Relaxed point defects in BaGeTeO6 (P-6c2)

Each is one defect in a periodic cell, named by the atoms that it adds and removes. Nearby atoms may have rearranged, and its site needn't be the most stable one. Unless it was free, the lattice is the bulk crystal's, which may come from another functional.

One interstitial Ge atom (Ba8Ge9O48Te8, charge +3, atomic moments summing to 0.8 μB), loosely relaxed in r2SCAN:
73
Lattice="10.2184 0 0 5.1092 8.8494 0 0 0 11.6669" pbc="T T T"
Te 2.626 1.516 0.019
Te 7.599 1.511 0.018
Ge 5.115 2.953 0.019
Ge 10.217 3.02 0.016
Te 5.112 5.825 0.019
Te 10.217 5.896 0.015
Ge 7.727 7.338 0.017
Ge 12.709 7.335 0.017
Ge 5.109 8.848 0.019
O 9.385 1.451 1.028
O 11.776 2.77 1.013
O 6.723 6.113 1.013
O 14.484 7.402 1.026
O 6.777 8.837 1.025
O 12.148 8.818 1.009
O 4.15 1.726 1.137
O 6.666 2.73 1.134
O 4.528 4.408 1.134
O 9.631 4.401 1.118
O 11.806 6.142 1.12
O 9.212 7.148 1.122
Ba 12.739 4.393 3.024
Ba 7.658 4.468 3.026
Ba 10.26 8.833 3.024
Ba 5.11 8.848 3.3
O 11.753 2.671 4.732
O 6.66 6.178 4.736
O 12.247 8.84 4.732
O 4.139 1.716 4.767
O 9.212 1.771 4.766
O 6.658 2.721 4.764
O 4.53 4.403 4.766
O 9.653 4.417 4.76
O 11.79 6.147 4.763
O 9.22 7.134 4.763
O 14.3 7.091 4.769
O 7.145 8.833 4.769
Te 2.571 1.484 5.849
Te 7.646 1.484 5.848
Ge 5.109 2.947 5.85
Ge 10.218 2.967 5.848
Te 10.221 5.899 5.85
Ge 12.76 7.364 5.85
Te 5.111 5.876 5.851
Ge 7.68 7.365 5.851
O 6.079 1.716 6.933
O 11.222 1.77 6.931
O 3.557 2.725 6.932
O 5.69 4.401 6.935
O 10.786 4.415 6.938
O 8.653 6.151 6.94
O 6.141 7.09 6.933
O 11.221 7.134 6.938
O 13.294 8.835 6.931
O 8.68 2.675 6.962
O 13.782 6.181 6.967
O 8.19 8.843 6.968
Ba 5.111 8.848 8.402
Ba 7.7 4.395 8.675
Ba 12.781 4.467 8.677
Ba 10.175 8.834 8.677
O 6.079 1.717 10.57
O 3.569 2.732 10.568
O 5.701 4.409 10.571
O 10.796 4.399 10.576
O 8.628 6.141 10.58
O 11.227 7.147 10.577
O 11.042 1.448 10.679
O 8.656 2.761 10.689
O 13.717 6.109 10.693
O 5.953 7.4 10.677
O 8.287 8.815 10.69
O 13.655 8.836 10.679

One interstitial Ge atom (Ba8Ge9O48Te8, charge +1, atomic moments summing to 0.9 μB), loosely relaxed in r2SCAN:
73
Lattice="10.2184 0 0 5.1092 8.8494 0 0 0 11.6669" pbc="T T T"
Te 5.05 5.873 0.025
O 4.183 1.601 1.035
O 9.284 1.748 1.048
O 1.608 2.687 1.046
O 6.722 2.802 1.04
O 9.753 4.411 1.048
O 9.142 7.047 1.042
O 7.078 8.8 1.041
O 7.124 0.054 1.076
O 4.463 4.372 1.109
O 6.642 6.111 1.073
O 11.719 6.267 1.081
O 14.297 7.137 1.108
Ba 12.495 4.524 2.845
Ba 7.859 4.573 2.849
Ba 10.311 8.5 2.814
Ba 0.02 0.036 2.864
Ge 5.072 2.747 3.497
O 4.377 4.009 4.643
O 9.212 1.79 4.688
O 1.648 2.645 4.699
O 9.821 4.422 4.658
O 6.697 6.145 4.692
O 11.816 6.27 4.748
O 9.226 7.059 4.708
O 7.134 8.782 4.687
O 6.988 0.139 4.807
O 6.601 2.869 4.826
O 14.263 7.386 4.782
O 4.296 1.524 4.878
Te 2.538 1.366 5.821
Ge 10.286 2.958 5.775
Te 10.268 5.899 5.841
Te 5.038 6.037 5.843
Ge 7.686 7.294 5.792
Te 7.694 1.571 5.851
Ge 12.731 7.513 5.882
Ge 5.048 2.973 6.145
O 11.152 1.641 6.836
O 8.703 2.853 6.846
O 10.916 4.405 6.861
O 8.656 6.046 6.875
O 6.15 7.161 6.91
O 11.155 7.211 6.924
O 8.254 8.755 6.891
O 8.224 0.122 6.958
O 6.175 1.83 7.041
O 3.471 2.579 7
O 13.69 6.364 7.018
O 5.469 4.445 7.098
Ba 5.094 0.038 8.773
Ba 7.599 4.415 8.755
Ba 2.629 4.464 8.755
Ba 5.108 8.827 8.764
O 1.015 1.707 10.535
O 8.713 2.745 10.535
O 10.851 4.428 10.527
O 8.624 6.106 10.517
O 11.201 7.185 10.546
O 8.214 8.778 10.529
O 8.258 0.015 10.568
O 6.128 1.746 10.561
O 3.579 2.67 10.557
O 5.619 4.409 10.585
O 13.697 6.146 10.61
O 6.053 7.097 10.571
Te 2.583 1.424 11.631
Te 7.705 1.528 11.641
Ge 10.281 2.943 11.608
Te 10.213 5.903 11.577
Ge 7.61 7.328 11.615
Ge 5.113 2.927 11.66
Ge 12.766 7.431 11.652

O in place of one Ba atom (Ba7Ge8O49Te8, charge +2, atomic moments summing to 1.7 μB), loosely relaxed in r2SCAN:
72
Lattice="10.2184 0 0 5.1092 8.8494 0 0 0 11.6669" pbc="T T T"
Te 7.63 1.446 0.024
Te 2.545 1.579 0.013
Ge 10.223 2.969 0.03
Te 5.081 5.892 0.023
Ge 12.751 7.388 0.017
O 4.115 1.729 1.088
O 9.214 1.749 1.097
O 6.643 2.713 1.078
O 11.791 2.803 1.09
O 4.514 4.398 1.081
O 9.627 4.428 1.087
O 6.689 6.09 1.071
O 11.772 6.155 1.09
O 9.181 7.121 1.071
O 14.296 7.116 1.119
O 12.121 8.828 1.069
O 1.915 0.025 1.217
O 1.235 0.204 2.532
Ba 7.671 4.384 2.925
Ba 12.813 4.517 2.914
Ba 10.241 8.813 2.947
O 2.07 0.035 3.467
O 4.07 1.77 4.749
O 6.652 2.69 4.746
O 11.727 2.741 4.715
O 9.225 1.688 4.778
O 4.509 4.402 4.785
O 9.603 4.419 4.787
O 6.672 6.141 4.769
O 11.798 6.135 4.777
O 9.183 7.075 4.816
O 14.321 7.16 4.799
O 12.105 8.813 4.825
Te 7.658 1.439 5.839
Ge 10.127 2.938 5.828
Te 2.552 1.711 5.878
Ge 5.175 2.98 5.852
Te 5.059 5.912 5.852
Te 10.27 5.859 5.876
Ge 7.68 7.102 5.946
Ge 12.779 7.384 5.863
O 8.043 8.823 6.494
O 6.071 1.713 6.934
O 11.192 1.732 6.921
O 5.71 4.431 6.92
O 10.828 4.354 6.919
O 3.6 2.731 7.024
O 8.628 2.701 6.953
O 13.741 6.143 6.976
O 6.122 7.096 6.977
O 11.222 7.113 6.971
O 13.328 8.832 6.966
O 8.716 6.108 7.062
Ba 10.159 8.836 8.748
Ba 7.616 4.344 8.777
Ba 12.745 4.495 8.792
Ba 15.277 8.84 8.768
O 3.566 2.697 10.538
O 8.659 6.125 10.528
O 6.086 1.715 10.562
O 11.182 1.713 10.619
O 8.656 2.703 10.636
O 5.657 4.424 10.576
O 10.785 4.405 10.584
O 13.729 6.148 10.611
O 6.081 7.142 10.606
O 11.207 7.144 10.569
O 13.347 8.832 10.607
O 8.156 8.818 10.766
Ge 7.659 7.233 11.631
Ge 5.117 2.953 11.655
Te 10.223 5.897 11.66

O in place of one Ba atom (Ba7Ge8O49Te8, charge -2), loosely relaxed in r2SCAN:
72
Lattice="10.2184 0 0 5.1092 8.8494 0 0 0 11.6669" pbc="T T T"
Te 2.546 1.45 0.004
Te 5.104 5.921 0.001
Ge 7.653 7.382 0
O 9.299 1.664 1.046
O 6.651 2.733 1.023
O 11.821 2.793 1.005
O 9.639 4.424 1.013
O 6.726 6.072 1.019
O 12.1 8.827 0.99
O 4.148 1.712 1.065
O 4.51 4.413 1.067
O 11.797 6.122 1.051
O 9.241 7.152 1.061
O 14.326 7.157 1.052
O 7.092 8.83 1.07
O 9.053 2.062 2.42
Ba 5.143 0.002 2.947
Ba 7.716 4.337 2.911
Ba 2.539 4.399 2.943
O 4.158 1.703 4.765
O 6.7 2.705 4.796
O 1.604 2.779 4.848
O 4.544 4.381 4.75
O 9.637 4.389 4.804
O 6.732 6.072 4.792
O 11.791 6.115 4.767
O 9.244 7.13 4.764
O 14.32 7.12 4.754
O 7.107 8.834 4.767
O 12.141 8.826 4.839
O 9.299 1.656 4.893
Te 2.563 1.452 5.842
Te 5.113 5.901 5.809
Ge 7.657 7.374 5.82
Ge 12.799 7.36 5.842
Te 7.704 1.451 5.884
Ge 5.136 2.934 5.855
Ge 10.229 2.919 5.898
Te 10.221 5.88 5.863
O 3.593 2.674 6.946
O 5.674 4.415 6.931
O 3.547 6.116 6.94
O 8.65 6.155 6.944
O 6.109 7.132 6.925
O 11.236 7.106 6.946
O 1.03 1.725 6.998
O 6.116 1.721 6.967
O 8.668 2.704 7.027
O 10.786 4.408 6.978
O 8.252 8.819 6.95
O 13.338 8.802 6.99
Ba 2.596 4.404 8.716
Ba 7.638 4.449 8.734
Ba 5.128 8.827 8.723
Ba 10.217 8.827 8.712
O 6.074 1.746 10.508
O 10.799 4.437 10.51
O 13.756 6.14 10.538
O 8.653 6.171 10.542
O 11.236 7.143 10.543
O 8.246 8.838 10.549
O 13.348 8.839 10.531
O 11.19 1.701 10.561
O 3.537 2.695 10.559
O 8.682 2.707 10.557
O 5.647 4.423 10.551
O 6.111 7.14 10.556
Te 7.615 1.461 11.606
Ge 5.077 2.968 11.634
Ge 10.264 2.987 11.602
Te 10.224 5.921 11.622
Ge 12.798 7.369 11.649

O in place of one Ba atom (Ba7Ge8O49Te8, charge -4), loosely relaxed in r2SCAN:
72
Lattice="10.2184 0 0 5.1092 8.8494 0 0 0 11.6669" pbc="T T T"
Ge 5.193 2.89 0.08
Te 5.073 5.865 0.065
Te 7.748 1.279 0.183
O 12.001 3.101 0.629
O 9.316 4.57 0.683
O 1.868 0.114 0.935
O 11.639 5.964 0.887
O 9.174 7.264 0.901
O 11.895 8.543 0.992
O 4.052 1.696 1.063
O 4.506 4.363 1.119
O 6.698 6.169 1.058
O 14.209 7.052 1.083
O 6.53 2.584 1.314
O 9.699 2.289 1.517
O 10.275 3.119 2.628
Ba 7.894 4.252 2.846
Ba 12.601 4.306 2.849
Ba 10.161 8.838 2.873
O 9.28 1.632 4.844
O 4.17 1.664 4.81
O 6.7 2.699 4.793
O 4.488 4.356 4.805
O 6.71 6.035 4.812
O 11.767 6.073 4.809
O 9.228 7.087 4.794
O 14.301 7.105 4.793
O 7.119 8.802 4.792
O 12.115 8.801 4.82
O 1.644 2.757 4.916
O 9.609 4.366 4.883
Te 5.092 5.874 5.84
Te 2.578 1.406 5.89
Te 7.697 1.425 5.857
Ge 5.135 2.925 5.87
Ge 10.241 2.879 5.891
Te 10.201 5.854 5.922
Ge 7.641 7.329 5.853
Ge 12.763 7.326 5.855
O 6.073 7.136 6.936
O 1.013 1.66 7.004
O 6.135 1.718 6.967
O 3.612 2.619 7.001
O 8.688 2.642 7.008
O 5.687 4.395 6.962
O 10.791 4.371 7.01
O 3.515 6.08 6.965
O 8.61 6.095 6.975
O 11.198 7.116 6.974
O 8.277 8.77 6.976
O 13.317 8.777 6.968
Ba 10.126 0.006 8.813
Ba 5.15 0.106 8.816
Ba 2.558 4.334 8.781
Ba 7.704 4.307 8.849
O 10.627 4.497 10.291
O 3.056 0.026 10.442
O 11.247 1.8 10.396
O 3.764 2.618 10.446
O 8.522 6.328 10.361
O 11.197 7.092 10.371
O 8.773 2.559 10.507
O 13.265 8.633 10.502
O 3.518 5.96 10.577
O 5.972 7.15 10.582
O 6.216 1.696 10.693
O 5.788 4.393 10.691
Te 10.082 5.981 11.424
Te 2.558 1.546 11.526
Ge 10.229 3.073 11.522
Ge 12.707 7.243 11.603
Ge 7.545 7.466 11.599

O in place of one Ba atom (Ba7Ge8O49Te8, charge +3, atomic moments summing to 2.6 μB), loosely relaxed in r2SCAN:
72
Lattice="10.2184 0 0 5.1092 8.8494 0 0 0 11.6669" pbc="T T T"
Te 7.548 1.421 0.015
Ge 5.081 2.924 0.01
Ge 10.285 3.04 0.013
Te 5.198 5.82 0.037
Te 10.172 5.925 0.013
Ge 12.643 7.408 0.024
O 1.804 0.001 1.034
O 9.228 1.724 0.97
O 14.298 7.114 1.006
O 4.083 1.685 1.073
O 6.622 2.681 1.097
O 11.79 2.779 1.092
O 4.55 4.388 1.115
O 9.624 4.432 1.095
O 6.725 6.113 1.118
O 11.74 6.165 1.1
O 9.176 7.188 1.076
O 12.132 8.826 1.126
O 1.119 0.097 2.504
Ba 7.681 4.366 2.973
Ba 12.798 4.491 2.956
Ba 10.239 8.835 3.011
O 7.07 8.804 3.39
O 6.657 2.673 4.746
O 11.745 2.71 4.731
O 9.228 1.717 4.753
O 4.074 1.768 4.791
O 4.527 4.389 4.793
O 9.616 4.432 4.799
O 6.702 6.149 4.777
O 11.807 6.143 4.767
O 9.197 7.099 4.841
O 14.336 7.134 4.757
O 12.129 8.807 4.82
Te 7.681 1.432 5.837
Ge 10.135 2.937 5.828
Te 5.075 5.916 5.838
Ge 12.814 7.383 5.846
Te 2.569 1.721 5.935
Ge 5.201 2.981 5.868
Te 10.291 5.87 5.881
Ge 7.701 7.111 5.973
O 8.06 8.831 6.545
O 6.099 1.719 6.944
O 11.196 1.738 6.946
O 5.741 4.444 6.916
O 10.852 4.353 6.913
O 8.65 2.691 6.96
O 3.553 6.153 6.975
O 6.133 7.106 6.97
O 11.266 7.097 6.978
O 13.365 8.829 6.953
O 3.621 2.749 7.069
O 8.745 6.117 7.084
Ba 10.15 8.829 8.675
Ba 7.647 4.341 8.752
Ba 12.737 4.542 8.769
Ba 15.283 8.837 8.755
O 6.042 1.699 10.554
O 11.188 1.796 10.56
O 3.55 2.755 10.563
O 5.681 4.372 10.58
O 10.767 4.461 10.574
O 8.619 6.132 10.564
O 6.092 7.092 10.595
O 11.166 7.158 10.571
O 13.282 8.822 10.602
O 8.655 2.69 10.717
O 13.75 6.158 10.75
O 8.138 8.843 10.665
Te 2.529 1.568 11.637
Ge 7.653 7.307 11.643

O in place of one Ba atom (Ba7Ge8O49Te8, charge +1, atomic moments summing to 0.9 μB), loosely relaxed in r2SCAN:
72
Lattice="10.2184 0 0 5.1092 8.8494 0 0 0 11.6669" pbc="T T T"
Te 7.681 1.461 0.034
Te 2.546 1.583 0.025
Ge 10.172 2.944 0.032
Te 5.06 5.902 0.037
Ge 12.781 7.389 0.036
O 4.116 1.732 1.1
O 9.237 1.724 1.103
O 6.655 2.714 1.09
O 11.784 2.814 1.078
O 4.514 4.384 1.089
O 9.611 4.429 1.077
O 6.696 6.079 1.062
O 11.767 6.157 1.098
O 9.184 7.11 1.062
O 14.309 7.124 1.119
O 12.122 8.836 1.059
O 1.927 0.035 1.266
O 1.237 0.234 2.547
Ba 7.677 4.379 2.905
Ba 12.814 4.514 2.894
Ba 10.241 8.809 2.914
O 2.061 0.053 3.503
O 4.068 1.765 4.745
O 6.652 2.698 4.745
O 11.729 2.756 4.719
O 9.219 1.7 4.771
O 4.497 4.397 4.786
O 9.593 4.426 4.793
O 6.666 6.133 4.769
O 11.789 6.138 4.773
O 9.177 7.077 4.812
O 14.312 7.154 4.791
O 12.1 8.818 4.813
Te 7.656 1.439 5.832
Ge 10.119 2.941 5.828
Te 5.05 5.909 5.848
Te 2.546 1.7 5.865
Ge 5.172 2.977 5.85
Te 10.263 5.868 5.878
Ge 7.673 7.103 5.943
Ge 12.773 7.392 5.854
O 8.042 8.821 6.493
O 6.065 1.711 6.93
O 11.186 1.725 6.91
O 8.62 2.705 6.948
O 5.698 4.43 6.919
O 10.829 4.362 6.917
O 3.59 2.726 7.015
O 13.729 6.141 6.969
O 6.112 7.1 6.969
O 11.213 7.126 6.968
O 13.332 8.835 6.96
O 8.706 6.107 7.06
Ba 5.087 0.002 8.8
Ba 7.602 4.334 8.8
Ba 12.748 4.488 8.813
Ba 15.263 8.843 8.794
O 3.573 2.685 10.539
O 8.671 6.124 10.512
O 6.104 1.724 10.576
O 11.195 1.707 10.617
O 8.661 2.697 10.572
O 5.654 4.43 10.588
O 10.794 4.39 10.586
O 13.734 6.156 10.582
O 6.091 7.137 10.605
O 11.218 7.132 10.572
O 13.345 8.83 10.597
O 8.161 8.814 10.79
Ge 7.662 7.211 11.622
Ge 5.138 2.954 11.661
Te 10.235 5.881 11.653

O in place of one Ba atom (Ba7Ge8O49Te8, charge -1, atomic moments summing to 0.8 μB), loosely relaxed in r2SCAN:
72
Lattice="10.2184 0 0 5.1092 8.8494 0 0 0 11.6669" pbc="T T T"
Te 5.103 5.932 0.014
Ge 12.786 7.336 0.016
Ge 7.642 7.4 0.005
O 1.62 2.799 1.002
O 9.641 4.385 1.016
O 6.715 6.107 1.04
O 12.108 8.82 1.047
O 1.989 0.007 1.072
O 9.338 1.59 1.138
O 4.175 1.717 1.062
O 6.697 2.71 1.053
O 4.549 4.413 1.091
O 11.776 6.102 1.067
O 9.216 7.135 1.088
O 14.31 7.142 1.084
O 9.153 1.975 2.412
Ba 7.635 4.474 2.949
Ba 2.573 4.427 2.954
Ba 10.19 8.839 2.964
O 4.159 1.723 4.744
O 4.561 4.395 4.742
O 9.224 7.107 4.747
O 14.304 7.118 4.747
O 7.122 8.837 4.739
O 9.282 1.645 4.843
O 6.704 2.714 4.764
O 11.812 2.769 4.807
O 9.62 4.38 4.769
O 6.712 6.1 4.786
O 11.776 6.107 4.756
O 12.128 8.822 4.81
Te 2.565 1.457 5.818
Ge 5.139 2.944 5.842
Te 5.102 5.916 5.815
Te 10.207 5.869 5.85
Ge 7.652 7.388 5.817
Ge 12.779 7.354 5.826
Te 7.691 1.445 5.852
Ge 10.224 2.907 5.856
O 6.114 1.729 6.945
O 3.586 2.685 6.925
O 5.679 4.425 6.927
O 3.537 6.125 6.939
O 8.635 6.147 6.934
O 11.219 7.097 6.934
O 6.103 7.15 6.916
O 8.256 8.828 6.934
O 1.021 1.715 6.956
O 8.673 2.687 6.987
O 10.772 4.392 6.951
O 13.323 8.802 6.966
Ba 2.595 4.407 8.693
Ba 7.66 4.416 8.728
Ba 5.12 8.833 8.709
Ba 10.215 8.826 8.689
O 6.085 1.75 10.511
O 10.782 4.465 10.486
O 8.264 8.838 10.55
O 0.998 1.717 10.555
O 3.559 2.715 10.565
O 5.681 4.434 10.576
O 13.745 6.126 10.563
O 8.633 6.166 10.559
O 6.093 7.168 10.578
O 11.219 7.168 10.582
O 13.371 8.827 10.592
O 8.712 2.648 10.688
Te 7.574 1.416 11.627
Ge 5.095 2.985 11.647
Ge 10.34 3.024 11.571
Te 10.2 5.93 11.64
Te 2.582 1.452 11.664

O in place of one Ba atom (Ba7Ge8O49Te8, charge -3, atomic moments summing to 0.9 μB), loosely relaxed in r2SCAN:
72
Lattice="10.2184 0 0 5.1092 8.8494 0 0 0 11.6669" pbc="T T T"
Te 7.634 1.413 0.01
Ge 5.128 3.015 0.01
Te 5.062 5.969 0.016
Ge 7.629 7.41 0.016
O 1.698 2.896 0.9
O 9.579 4.398 0.935
O 11.754 6.026 0.973
O 14.239 7.191 1.026
O 11.914 8.677 0.952
O 2.026 0.032 1.083
O 4.157 1.75 1.091
O 6.581 2.796 1.136
O 4.461 4.467 1.07
O 6.669 6.144 1.06
O 9.21 7.104 1.061
O 9.63 1.702 1.174
O 9.355 2.266 2.452
Ba 7.739 4.382 2.878
Ba 12.721 4.386 2.911
Ba 10.189 8.835 2.911
O 4.177 1.704 4.778
O 6.722 2.724 4.794
O 4.533 4.39 4.761
O 9.638 4.355 4.808
O 6.712 6.081 4.809
O 11.772 6.099 4.771
O 9.226 7.094 4.772
O 14.297 7.122 4.765
O 7.13 8.826 4.788
O 12.118 8.826 4.826
O 9.323 1.597 4.912
O 1.623 2.759 4.86
Te 5.097 5.912 5.829
Ge 12.765 7.35 5.841
Te 2.589 1.441 5.865
Te 7.705 1.446 5.87
Ge 10.245 2.888 5.898
Ge 5.147 2.951 5.853
Te 10.204 5.851 5.874
Ge 7.653 7.362 5.852
O 5.679 4.428 6.942
O 13.741 6.108 6.947
O 11.202 7.101 6.944
O 6.084 7.161 6.938
O 1.049 1.704 7.011
O 6.128 1.744 6.96
O 3.609 2.674 6.958
O 8.684 2.681 7.017
O 10.792 4.386 6.98
O 8.623 6.108 6.951
O 8.297 8.803 6.961
O 13.295 8.789 6.986
Ba 2.589 4.379 8.742
Ba 5.181 0.042 8.77
Ba 10.148 0.029 8.776
Ba 7.651 4.354 8.792
O 10.762 4.434 10.432
O 13.183 8.734 10.426
O 1.071 1.693 10.511
O 6.111 1.835 10.539
O 8.812 2.622 10.455
O 3.621 2.7 10.54
O 13.737 6.107 10.52
O 8.562 6.159 10.542
O 11.153 7.068 10.465
O 5.682 4.493 10.591
O 6.063 7.228 10.598
O 8.31 8.833 10.576
Ge 10.296 2.968 11.536
Te 10.164 5.881 11.575
Ge 12.704 7.332 11.593
Te 2.608 1.483 11.655

O in place of one Te atom (Ba8Ge8O49Te7, charge +2), loosely relaxed in r2SCAN:
72
Lattice="10.2184 0 0 5.1092 8.8494 0 0 0 11.6669" pbc="T T T"
Te 7.665 1.467 0.071
Ge 5.204 3.038 0.168
O 7.14 8.848 0.235
O 2.849 2.146 0.41
O 1.688 2.903 1.023
O 9.197 7.107 1.006
O 14.384 7.231 0.993
O 9.283 1.726 1.124
O 9.727 4.385 1.071
O 6.659 6.142 1.085
O 11.832 6.148 1.07
O 12.227 8.826 1.141
O 6.682 2.693 1.235
O 4.596 4.515 1.182
O 3.922 2.05 1.361
Ba 5.177 8.823 2.939
Ba 7.745 4.429 2.993
Ba 2.592 4.483 3.034
Ba 10.231 8.795 2.977
O 9.268 1.671 4.731
O 1.6 2.66 4.748
O 6.683 2.718 4.746
O 9.72 4.359 4.738
O 6.692 6.115 4.717
O 4.122 7.126 4.729
O 9.248 7.067 4.722
O 7.159 8.791 4.717
O 12.201 8.828 4.729
O 4.174 1.683 4.764
O 4.535 4.386 4.765
O 11.814 6.141 4.754
Te 2.593 1.419 5.841
Te 7.682 1.468 5.809
Ge 5.125 2.928 5.845
Ge 10.265 2.89 5.834
Te 10.248 5.847 5.84
Te 5.127 5.882 5.819
Ge 7.703 7.32 5.811
Ge 12.781 7.368 5.822
O 1.004 1.635 6.916
O 6.128 1.723 6.931
O 8.699 2.69 6.9
O 5.673 4.399 6.93
O 10.843 4.364 6.919
O 8.663 6.078 6.901
O 3.57 6.171 6.931
O 6.157 7.1 6.893
O 11.23 7.105 6.928
O 8.292 8.774 6.912
O 13.307 8.826 6.913
O 3.581 2.654 6.951
Ba 15.213 8.658 8.633
Ba 5.181 0.002 8.681
Ba 2.587 4.403 8.673
Ba 7.651 4.38 8.679
O 6.173 6.909 10.41
O 10.817 4.345 10.534
O 8.739 6.168 10.452
O 8.165 0.027 10.568
O 1.87 0.729 10.617
O 10.851 1.424 10.559
O 8.607 2.741 10.641
O 5.635 4.35 10.603
O 13.727 6.146 10.551
O 11.231 7.143 10.565
O 5.972 1.683 10.778
O 3.462 2.885 10.986
Ge 10.222 2.909 11.637
Te 5.07 5.902 11.624
Te 10.296 5.864 11.63
Ge 7.65 7.105 11.588
Ge 12.777 7.404 11.655

O in place of one Te atom (Ba8Ge8O49Te7, charge +4), loosely relaxed in r2SCAN:
72
Lattice="10.2184 0 0 5.1092 8.8494 0 0 0 11.6669" pbc="T T T"
Te 7.696 1.461 0.064
Ge 5.27 3.048 0.121
Ge 10.189 3.003 0.093
O 2.906 2.147 0.262
O 7.013 8.829 0.319
O 4.173 7.207 1.017
O 9.214 7.201 0.957
O 9.303 1.729 1.139
O 11.826 2.862 1.065
O 9.68 4.483 1.118
O 6.654 6.126 1.121
O 11.841 6.172 1.077
O 12.243 8.83 1.126
O 3.931 1.943 1.182
O 6.705 2.685 1.218
O 4.582 4.463 1.155
Ba 7.708 4.415 3.016
Ba 12.793 4.473 3.012
Ba 5.163 8.82 2.961
Ba 10.244 8.803 2.97
O 9.247 1.663 4.741
O 9.709 4.348 4.735
O 6.67 6.138 4.714
O 11.797 6.134 4.749
O 9.236 7.063 4.719
O 14.318 7.134 4.734
O 7.161 8.797 4.718
O 12.181 8.826 4.738
O 4.163 1.688 4.771
O 1.583 2.652 4.754
O 6.665 2.714 4.751
O 4.526 4.394 4.764
Te 2.585 1.42 5.847
Te 7.66 1.466 5.814
Ge 10.247 2.879 5.834
Te 10.231 5.839 5.834
Te 5.107 5.894 5.816
Ge 7.695 7.328 5.809
Ge 12.757 7.363 5.822
Ge 5.11 2.937 5.851
O 0.99 1.626 6.917
O 6.115 1.745 6.939
O 3.561 2.668 6.948
O 8.691 2.672 6.909
O 5.655 4.415 6.924
O 10.814 4.355 6.918
O 8.642 6.073 6.889
O 13.78 6.192 6.934
O 6.147 7.113 6.885
O 11.213 7.086 6.926
O 8.288 8.777 6.92
O 13.259 8.825 6.927
Ba 15.181 8.646 8.597
Ba 7.656 4.358 8.677
Ba 12.778 4.448 8.665
Ba 10.315 8.847 8.678
O 11.055 1.487 10.537
O 8.754 6.116 10.465
O 13.757 6.161 10.543
O 6.203 6.946 10.46
O 11.268 7.141 10.541
O 8.237 0.028 10.58
O 10.851 4.337 10.595
O 5.689 4.384 10.597
O 1.823 0.565 10.715
O 6.028 1.707 10.727
O 8.68 2.734 10.654
O 3.481 2.911 10.91
Te 5.069 5.893 11.639
Te 10.324 5.899 11.627
Ge 7.673 7.027 11.618
Ge 12.804 7.407 11.655

O in place of one Te atom (Ba8Ge8O49Te7, charge -2), loosely relaxed in r2SCAN:
72
Lattice="10.2184 0 0 5.1092 8.8494 0 0 0 11.6669" pbc="T T T"
Te 7.65 1.472 0.013
Ge 10.185 3 0.032
Ge 4.966 2.864 0.209
O 11.693 2.711 1.028
O 6.786 6.174 0.966
O 4.185 7.191 1.02
O 9.266 7.251 0.972
O 6.938 8.765 1.003
O 9.237 1.731 1.082
O 6.779 2.772 1.076
O 9.605 4.482 1.077
O 11.819 6.113 1.053
O 12.244 8.815 1.109
O 4.671 4.546 1.198
O 4.239 2.029 1.579
Ba 0.048 0.024 2.831
Ba 5.042 0.072 2.821
Ba 2.664 4.185 2.781
Ba 7.6 4.461 2.865
O 9.61 4.391 4.746
O 6.655 6.131 4.746
O 11.8 6.102 4.738
O 9.2 7.123 4.724
O 4.127 1.701 4.798
O 9.236 1.694 4.769
O 6.665 2.728 4.784
O 11.766 2.7 4.766
O 4.511 4.396 4.774
O 14.323 7.151 4.753
O 7.073 8.829 4.757
O 12.161 8.841 4.762
Ge 10.203 2.942 5.844
Te 5.08 5.896 5.84
Te 10.214 5.885 5.811
Ge 7.656 7.352 5.825
Ge 12.748 7.365 5.821
Te 2.543 1.459 5.856
Te 7.656 1.462 5.853
Ge 5.103 2.94 5.868
O 11.186 1.708 6.942
O 8.649 2.719 6.937
O 5.669 4.418 6.944
O 10.802 4.407 6.912
O 8.625 6.109 6.898
O 13.723 6.128 6.923
O 6.093 7.134 6.918
O 11.18 7.155 6.894
O 8.226 8.812 6.922
O 13.357 8.822 6.924
O 6.085 1.712 6.954
O 3.54 2.7 6.955
Ba 2.587 4.369 8.847
Ba 7.624 4.452 8.819
Ba 5.174 8.829 8.801
Ba 5.022 0.036 8.853
O 8.042 8.837 10.308
O 6.111 7.015 10.416
O 8.701 2.673 10.542
O 8.703 6.205 10.487
O 11.28 7.147 10.544
O 1.053 1.746 10.596
O 5.642 4.328 10.606
O 10.752 4.422 10.553
O 3.546 6.117 10.58
O 13.376 8.846 10.581
O 6.031 1.637 10.696
O 3.562 2.808 10.684
O 2.151 1.565 11.448
Ge 7.657 7.552 11.531
Te 5.173 5.881 11.628
Te 10.224 5.953 11.627
Ge 12.824 7.361 11.663
